Relaxed structures from a DFT study of MoOCl4 adsorbed on Mo(321)

They can include metastable forms and reference structures, such as a clean host or a free molecule. Learned potentials proposed many of the starting structures, and made any amorphous part.

A slab (Cl4Mo67O), relaxed in rev-vdW-DF2 with the first 30 atoms held:
72
Lattice="9.9571 0 0 -1.9914 11.1768 0 0 0 25" pbc="T T F"
Mo 0 0 6
Mo 7.966 1.863 6
Mo 5.974 3.726 6
Mo 3.983 5.588 6
Mo 1.991 7.451 6
Mo 0 9.314 6
Mo 2.987 0.532 6.841
Mo 0.996 2.395 6.841
Mo 8.961 4.258 6.841
Mo 6.97 6.121 6.841
Mo 4.978 7.983 6.841
Mo 2.987 9.846 6.841
Mo 5.974 1.065 7.683
Mo 3.983 2.927 7.683
Mo 1.991 4.79 7.683
Mo 0 6.653 7.683
Mo 7.966 8.516 7.683
Mo 5.974 10.379 7.683
Mo 8.961 1.597 8.525
Mo 6.97 3.46 8.525
Mo 4.978 5.322 8.525
Mo 2.987 7.185 8.525
Mo 0.996 9.048 8.525
Mo -0.996 10.911 8.525
Mo 3.983 0.266 9.366
Mo 1.991 2.129 9.366
Mo 0 3.992 9.366
Mo 7.966 5.854 9.366
Mo 5.974 7.717 9.366
Mo 3.983 9.58 9.366
Mo 6.982 0.798 10.205
Mo 4.985 2.666 10.238
Mo 3.007 4.517 10.215
Mo 1.025 6.39 10.22
Mo -0.972 8.248 10.205
Mo 6.99 10.108 10.201
Mo 0.037 1.315 11.049
Mo 7.991 3.179 11.073
Mo 6.007 5.029 11.082
Mo 4.026 6.888 11.082
Mo 2.045 8.761 11.058
Mo 0.043 10.623 11.059
Mo 1.018 3.727 11.847
Mo 2.995 1.869 11.896
Mo -0.952 5.572 11.891
Mo 7.012 7.414 11.912
Mo 5.021 9.316 11.874
Mo 2.998 11.163 11.927
Mo 7.989 9.825 12.74
Mo 7.989 0.512 12.75
Mo 5.988 2.314 12.768
Mo 1.998 6.1 12.763
Mo 0.03 7.989 12.765
Mo 3.986 4.222 12.86
Mo 1 1.082 13.455
Mo 8.982 2.885 13.462
Mo 4.948 6.828 13.543
Mo 2.976 8.546 13.499
Mo 0.948 10.381 13.46
Mo 6.898 4.758 13.582
Mo -0.033 5.318 14.194
Mo 7.991 7.222 14.207
Mo 5.976 9.06 14.244
Mo 1.929 3.44 14.279
Mo 4.022 10.822 14.273
Mo 3.991 1.591 14.387
O 5.058 5.096 14.605
Mo 5.483 3.375 15.486
Cl 7.999 3.423 15.646
Cl 5.522 0.848 16.346
Cl 3.08 3.112 16.375
Cl 5.834 3.955 17.753

A slab (Cl4Mo67O), relaxed in rev-vdW-DF2 with the first 30 atoms held:
72
Lattice="9.9571 0 0 -1.9914 11.1768 0 0 0 25" pbc="T T F"
Mo 0 0 6
Mo 7.966 1.863 6
Mo 5.974 3.726 6
Mo 3.983 5.588 6
Mo 1.991 7.451 6
Mo 0 9.314 6
Mo 2.987 0.532 6.841
Mo 0.996 2.395 6.841
Mo 8.961 4.258 6.841
Mo 6.97 6.121 6.841
Mo 4.978 7.983 6.841
Mo 2.987 9.846 6.841
Mo 5.974 1.065 7.683
Mo 3.983 2.927 7.683
Mo 1.991 4.79 7.683
Mo 0 6.653 7.683
Mo 7.966 8.516 7.683
Mo 5.974 10.379 7.683
Mo 8.961 1.597 8.525
Mo 6.97 3.46 8.525
Mo 4.978 5.322 8.525
Mo 2.987 7.185 8.525
Mo 0.996 9.048 8.525
Mo -0.996 10.911 8.525
Mo 3.983 0.266 9.366
Mo 1.991 2.129 9.366
Mo 0 3.992 9.366
Mo 7.966 5.854 9.366
Mo 5.974 7.717 9.366
Mo 3.983 9.58 9.366
Mo 6.989 0.796 10.202
Mo 4.995 2.655 10.214
Mo 3.006 4.526 10.206
Mo 1.016 6.398 10.235
Mo -0.968 8.23 10.22
Mo 6.981 10.093 10.217
Mo 0.018 1.307 11.041
Mo 0.018 10.618 11.022
Mo 8.007 3.17 11.058
Mo 6.014 5.034 11.058
Mo 4.018 6.907 11.079
Mo 2.022 8.779 11.107
Mo 3.005 1.855 11.852
Mo 1.037 3.688 11.888
Mo -0.945 5.556 11.902
Mo 7.026 7.42 11.902
Mo 5.009 9.328 11.906
Mo 3.011 11.174 11.943
Mo 6.014 2.37 12.745
Mo 7.982 9.799 12.711
Mo 8.017 0.515 12.75
Mo 4.015 4.206 12.776
Mo 2.03 6.025 12.764
Mo 0.041 7.926 12.886
Mo 1.008 1.104 13.469
Mo 8.953 2.946 13.484
Mo 6.937 4.791 13.476
Mo 4.94 6.67 13.458
Mo 0.908 10.441 13.464
Mo 2.954 8.555 13.592
Mo 2.009 3.469 14.24
Mo -0.017 5.219 14.238
Mo 7.92 7.064 14.232
Mo 5.926 8.957 14.232
Mo 4.013 1.51 14.346
Mo 4.184 11.045 14.376
O 1.131 8.701 14.597
Mo 2.143 10.22 15.726
Cl 1.971 0.341 15.78
Cl 4.564 9.337 16.294
Cl 5.347 1.157 16.439
Cl 1.531 9.406 17.852
